Relaxed structures from a DFT study of these cases:
- tricarbonyl(trimethylenemethane)ruthenium adsorbed on a full inhibitor layer of 2,2,6,6-tetramethyl-3,5-heptanedione (enol) (bound by Hthd → C11H19O2* + ½ H2; 1.9 per nm²) on bare Ru(0001)
- the reaction Ru(tmm)(CO)3 → C7H5O3Ru* + H* (by C-H scission; Ru(tmm)(CO)3 = tricarbonyl(trimethylenemethane)ruthenium) at a full inhibitor layer of 2,2,6,6-tetramethyl-3,5-heptanedione (enol) (bound by Hthd → C11H19O2* + ½ H2; 1.9 per nm²) on bare Ru(0001)
- the reaction [C11H19O2]* + Ru(tmm)(CO)3 → [C11H19O2]Ru(tmm)(CO)2* + CO (Ru(tmm)(CO)3 = tricarbonyl(trimethylenemethane)ruthenium) at a full inhibitor layer of 2,2,6,6-tetramethyl-3,5-heptanedione (enol) (bound by Hthd → C11H19O2* + ½ H2; 1.9 per nm²) on bare Ru(0001)
- tricarbonyl(trimethylenemethane)ruthenium adsorbed on a full inhibitor layer of 2,2,6,6-tetramethyl-3,5-heptanedione (enol) (bound by Hthd → C11H19O2* + ½ H2; 1.9 per nm²), less one molecule per cell, on bare Ru(0001)
- the reaction Ru(tmm)(CO)3 → Ru(tmm)(CO)2* + CO* (Ru(tmm)(CO)3 = tricarbonyl(trimethylenemethane)ruthenium) at a full inhibitor layer of 2,2,6,6-tetramethyl-3,5-heptanedione (enol) (bound by Hthd → C11H19O2* + ½ H2; 1.9 per nm²), less one molecule per cell, on bare Ru(0001)

They can include metastable forms and reference structures, such as a clean host or a free molecule. Learned potentials proposed many of the starting structures, and made any amorphous part.

A slab (C29H44O7Ru101), relaxed in r2SCAN+rVV10 with the first 50 atoms held:
181
Lattice="13.485 0 0 -6.7425 11.6784 0 0 0 25" pbc="T T F"
Ru 0 1.557 6
Ru 2.697 1.557 6
Ru 5.394 1.557 6
Ru 8.091 1.557 6
Ru 10.788 1.557 6
Ru -1.349 3.893 6
Ru 1.348 3.893 6
Ru 4.045 3.893 6
Ru 6.742 3.893 6
Ru 9.439 3.893 6
Ru -2.697 6.229 6
Ru 0 6.229 6
Ru 2.697 6.229 6
Ru 5.394 6.229 6
Ru 8.091 6.229 6
Ru -4.046 8.564 6
Ru -1.349 8.564 6
Ru 1.348 8.564 6
Ru 4.045 8.564 6
Ru 6.742 8.564 6
Ru -5.394 10.9 6
Ru -2.697 10.9 6
Ru 0 10.9 6
Ru 2.697 10.9 6
Ru 5.394 10.9 6
Ru 1.348 0.779 8.126
Ru 4.045 0.779 8.126
Ru 6.742 0.779 8.126
Ru 9.439 0.779 8.126
Ru 12.136 0.779 8.126
Ru 0 3.114 8.126
Ru 2.697 3.114 8.126
Ru 5.394 3.114 8.126
Ru 8.091 3.114 8.126
Ru 10.788 3.114 8.126
Ru -1.349 5.45 8.126
Ru 1.348 5.45 8.126
Ru 4.045 5.45 8.126
Ru 6.742 5.45 8.126
Ru 9.439 5.45 8.126
Ru -2.697 7.786 8.126
Ru 0 7.786 8.126
Ru 2.697 7.786 8.126
Ru 5.394 7.786 8.126
Ru 8.091 7.786 8.126
Ru -4.046 10.121 8.126
Ru -1.349 10.121 8.126
Ru 1.348 10.121 8.126
Ru 4.045 10.121 8.126
Ru 6.742 10.121 8.126
Ru 4.045 3.886 10.241
Ru 6.741 3.889 10.239
Ru 9.442 3.897 10.249
Ru 5.394 6.23 10.244
Ru 8.096 6.226 10.245
Ru -4.04 8.568 10.246
Ru -1.347 8.564 10.249
Ru 1.348 8.566 10.239
Ru 6.743 8.568 10.245
Ru 5.392 1.548 10.253
Ru -0.003 1.557 10.281
Ru 2.696 1.553 10.254
Ru 8.09 1.554 10.254
Ru 10.794 1.553 10.257
Ru -1.351 3.896 10.254
Ru 1.349 3.898 10.265
Ru -2.695 6.229 10.265
Ru 0.001 6.227 10.259
Ru 2.694 6.228 10.255
Ru 4.048 8.566 10.256
Ru -5.392 10.903 10.26
Ru -2.693 10.904 10.267
Ru -0.003 10.904 10.265
Ru 2.697 10.902 10.251
Ru 5.39 10.898 10.266
Ru 1.376 0.78 12.289
Ru 6.764 0.79 12.337
Ru 9.421 0.792 12.28
Ru 12.153 0.77 12.336
Ru 0.015 3.108 12.328
Ru 2.724 3.108 12.279
Ru 8.115 3.14 12.28
Ru 10.747 3.12 12.283
Ru 5.374 3.158 12.277
Ru 4.069 5.445 12.285
Ru 6.744 5.44 12.29
Ru -1.366 5.47 12.339
Ru 9.413 5.45 12.297
Ru 5.401 7.73 12.277
Ru -2.716 7.777 12.286
Ru 0.027 7.815 12.276
Ru 2.685 7.796 12.287
Ru 8.106 7.754 12.28
Ru -4.066 10.11 12.288
Ru -1.325 10.108 12.337
Ru 1.363 10.096 12.287
Ru 6.756 10.091 12.341
Ru 4.023 0.787 12.409
Ru 1.382 5.469 12.351
Ru 4.025 10.11 12.382
O 6.589 1.164 14.442
C 0.061 4.81 14.368
O 6.535 9.655 14.439
O 12.145 0.647 14.452
O -1.365 10.2 14.463
C 4.226 10.249 14.632
C 4.267 0.632 14.663
H 9.038 2.048 14.749
H -4.408 8.836 14.687
H -0.86 2.815 14.779
H 0.979 2.85 14.808
C 0.047 3.405 14.801
H 4.303 4.109 14.81
H 2.236 4.967 14.815
H -2.121 5.068 14.779
C 1.298 5.503 14.771
C -1.151 5.555 14.764
H -1.134 6.638 14.756
H 1.333 6.586 14.779
H 6.282 6.669 14.77
H 3.745 7.026 14.791
C 5.367 9.375 14.837
C 5.447 1.454 14.889
H 10.709 2.597 14.939
C -2.334 10.884 14.899
C 4.404 11.664 14.869
H 6.849 3.847 14.966
H -2.755 8.269 15.01
H 3.383 1.04 15.133
H 3.318 9.863 15.068
C 9.881 2.094 15.446
C -3.617 8.784 15.444
H -5.103 11.175 15.407
H 1.648 11.38 15.461
H 3.22 2.974 15.634
C 4.166 3.515 15.72
C 6.346 7.214 15.72
C 3.871 7.495 15.775
H 7.321 7.697 15.76
C 10.279 0.696 15.918
C 5.358 2.583 15.936
C 6.64 3.406 15.947
C 5.213 8.225 15.857
C -3.233 10.18 15.932
H 3.015 8.148 15.961
H 7.488 2.791 16.231
H 9.587 2.71 16.299
H -3.99 8.185 16.279
C -4.501 10.952 16.294
C 2.279 11.607 16.325
Ru 0.033 4.843 16.534
H 6.279 6.485 16.531
H 3.85 6.707 16.534
H 4.088 4.194 16.573
H 6.541 4.216 16.673
H 2.455 0.203 16.827
H 12.072 1.481 16.882
H -1.458 9.408 16.932
H 2.512 10.68 16.853
H 8.434 0.551 17.005
H -5.112 10.333 16.954
C 11.218 0.852 17.136
C 5.318 8.891 17.243
C -2.337 10.005 17.177
C 5.206 1.904 17.31
H 6.225 9.493 17.326
H 4.242 1.404 17.408
H 4.453 9.525 17.443
H 6.003 1.177 17.479
C 0.201 6.51 17.451
H 4.852 11.569 17.483
C 1.294 3.916 17.629
C -1.472 4.286 17.56
H -2.006 10.96 17.581
H 10.665 1.321 17.952
O 0.341 7.513 17.984
H 5.35 8.113 18.009
H -2.908 9.487 17.952
H 5.267 2.667 18.09
O 11.097 4.037 18.201
O 1.996 3.329 18.318

A slab (C29H44O7Ru101), relaxed in r2SCAN+rVV10 with the first 50 atoms held:
181
Lattice="13.485 0 0 -6.7425 11.6784 0 0 0 25" pbc="T T F"
Ru 0 1.557 6
Ru 2.697 1.557 6
Ru 5.394 1.557 6
Ru 8.091 1.557 6
Ru 10.788 1.557 6
Ru -1.349 3.893 6
Ru 1.348 3.893 6
Ru 4.045 3.893 6
Ru 6.742 3.893 6
Ru 9.439 3.893 6
Ru -2.697 6.229 6
Ru 0 6.229 6
Ru 2.697 6.229 6
Ru 5.394 6.229 6
Ru 8.091 6.229 6
Ru -4.046 8.564 6
Ru -1.349 8.564 6
Ru 1.348 8.564 6
Ru 4.045 8.564 6
Ru 6.742 8.564 6
Ru -5.394 10.9 6
Ru -2.697 10.9 6
Ru 0 10.9 6
Ru 2.697 10.9 6
Ru 5.394 10.9 6
Ru 1.348 0.779 8.126
Ru 4.045 0.779 8.126
Ru 6.742 0.779 8.126
Ru 9.439 0.779 8.126
Ru 12.136 0.779 8.126
Ru 0 3.114 8.126
Ru 2.697 3.114 8.126
Ru 5.394 3.114 8.126
Ru 8.091 3.114 8.126
Ru 10.788 3.114 8.126
Ru -1.349 5.45 8.126
Ru 1.348 5.45 8.126
Ru 4.045 5.45 8.126
Ru 6.742 5.45 8.126
Ru 9.439 5.45 8.126
Ru -2.697 7.786 8.126
Ru 0 7.786 8.126
Ru 2.697 7.786 8.126
Ru 5.394 7.786 8.126
Ru 8.091 7.786 8.126
Ru -4.046 10.121 8.126
Ru -1.349 10.121 8.126
Ru 1.348 10.121 8.126
Ru 4.045 10.121 8.126
Ru 6.742 10.121 8.126
Ru 5.395 1.554 10.225
Ru 8.102 1.56 10.244
Ru -1.354 3.886 10.223
Ru 1.335 3.896 10.244
Ru 4.05 3.884 10.245
Ru 0.02 6.245 10.203
Ru 2.69 6.243 10.233
Ru 5.392 6.228 10.247
Ru -2.721 6.253 10.224
Ru -4.048 8.563 10.248
Ru 6.743 8.564 10.24
Ru 0.004 1.574 10.278
Ru 2.705 1.554 10.28
Ru 10.796 1.557 10.255
Ru 6.729 3.888 10.254
Ru 9.431 3.904 10.258
Ru 8.085 6.224 10.263
Ru -1.334 8.561 10.272
Ru 1.342 8.563 10.26
Ru 4.042 8.572 10.258
Ru -5.397 10.901 10.266
Ru -2.693 10.905 10.261
Ru -0.02 10.888 10.268
Ru 2.706 10.886 10.262
Ru 5.389 10.899 10.264
Ru 1.365 0.768 12.295
Ru 6.815 0.791 12.292
Ru 9.439 0.79 12.263
Ru 12.159 0.787 12.326
Ru 2.704 3.134 12.313
Ru 5.374 3.118 12.295
Ru 8.106 3.11 12.279
Ru 10.776 3.08 12.276
Ru 6.705 5.448 12.283
Ru -1.401 5.451 12.267
Ru 1.344 5.484 12.336
Ru 4.059 5.473 12.278
Ru 9.424 5.47 12.331
Ru 5.374 7.73 12.276
Ru -2.696 7.797 12.28
Ru 8.087 7.757 12.278
Ru -4.046 10.09 12.289
Ru 6.745 10.091 12.306
Ru 1.352 10.165 12.343
Ru 4.024 0.792 12.431
Ru -0.048 3.141 12.404
Ru -0.02 7.74 12.45
Ru 2.725 7.76 12.381
Ru 4.074 10.133 12.396
Ru -1.367 10.166 12.359
C 1.322 8.589 13.724
C 1.191 4.002 13.841
C -2.139 5.29 14.14
H -4.396 9.536 14.285
O -1.499 10.722 14.341
H 1.389 0.204 14.39
O 12.189 0.728 14.432
O 6.94 1.279 14.355
O 2.145 3.407 14.406
O 6.665 9.839 14.397
C 4.586 1.418 14.466
Ru -0.204 5.409 14.533
C -2.455 11.634 14.458
O 10.211 5.278 14.573
C 4.336 10.305 14.649
H 6.804 4.629 14.73
H 6.33 6.745 14.653
C 5.907 1.872 14.801
C 5.529 9.483 14.829
H 3.793 2.008 14.896
O 1.378 8.903 14.889
C 11.328 0.018 15.003
H 9.271 1.833 15.021
H 8.062 3.409 14.961
H 3.865 7.196 15.082
H 3.462 9.887 15.128
C -3.872 9.731 15.248
H 10.85 2.613 15.259
H -2.969 9.122 15.276
C 1.893 0.346 15.367
C 7.221 3.91 15.442
H 4.46 4.219 15.367
H 7.582 7.77 15.363
H 2.038 1.411 15.531
C 6.607 7.317 15.545
C -3.568 11.206 15.453
C 10.079 2.006 15.737
C 6.135 2.927 15.89
H 1.708 6.924 15.917
C 5.532 8.347 15.865
C 1.359 5.911 16.047
C 4.192 7.643 16.027
H -4.581 9.382 16
H 2.1 5.124 16.134
H -0.511 7.741 16.052
H 2 11.299 16.137
H -5.576 11.657 16.098
C 10.655 0.67 16.211
C 4.88 3.722 16.246
C -0.873 6.728 16.188
H 7.615 4.467 16.295
H -1.925 6.603 16.422
H 6.698 6.616 16.377
H 3.404 8.311 16.376
C -0.435 4.375 16.474
H 9.673 2.563 16.585
H 0.265 3.555 16.582
C 0.054 5.711 16.576
H 4.102 3.101 16.695
H -1.47 4.167 16.72
H 12.553 1.564 16.776
H 4.296 6.841 16.761
C 2.812 11.501 16.841
H 7.534 1.597 16.888
H -2.007 10.869 16.934
C -2.977 11.366 16.866
H 5.149 4.491 16.975
H 3.887 0.742 17.117
C 6.634 2.158 17.128
H 6.832 9.594 17.114
C 11.769 0.962 17.234
C 5.901 9.03 17.199
H 3.185 10.544 17.21
H 5.882 1.459 17.494
H 5.11 9.7 17.532
H 12.216 0.05 17.628
H -3.648 10.92 17.605
H 9.139 0.359 17.698
H 6.862 2.869 17.925
H 6.032 8.259 17.962
H 11.341 1.521 18.07
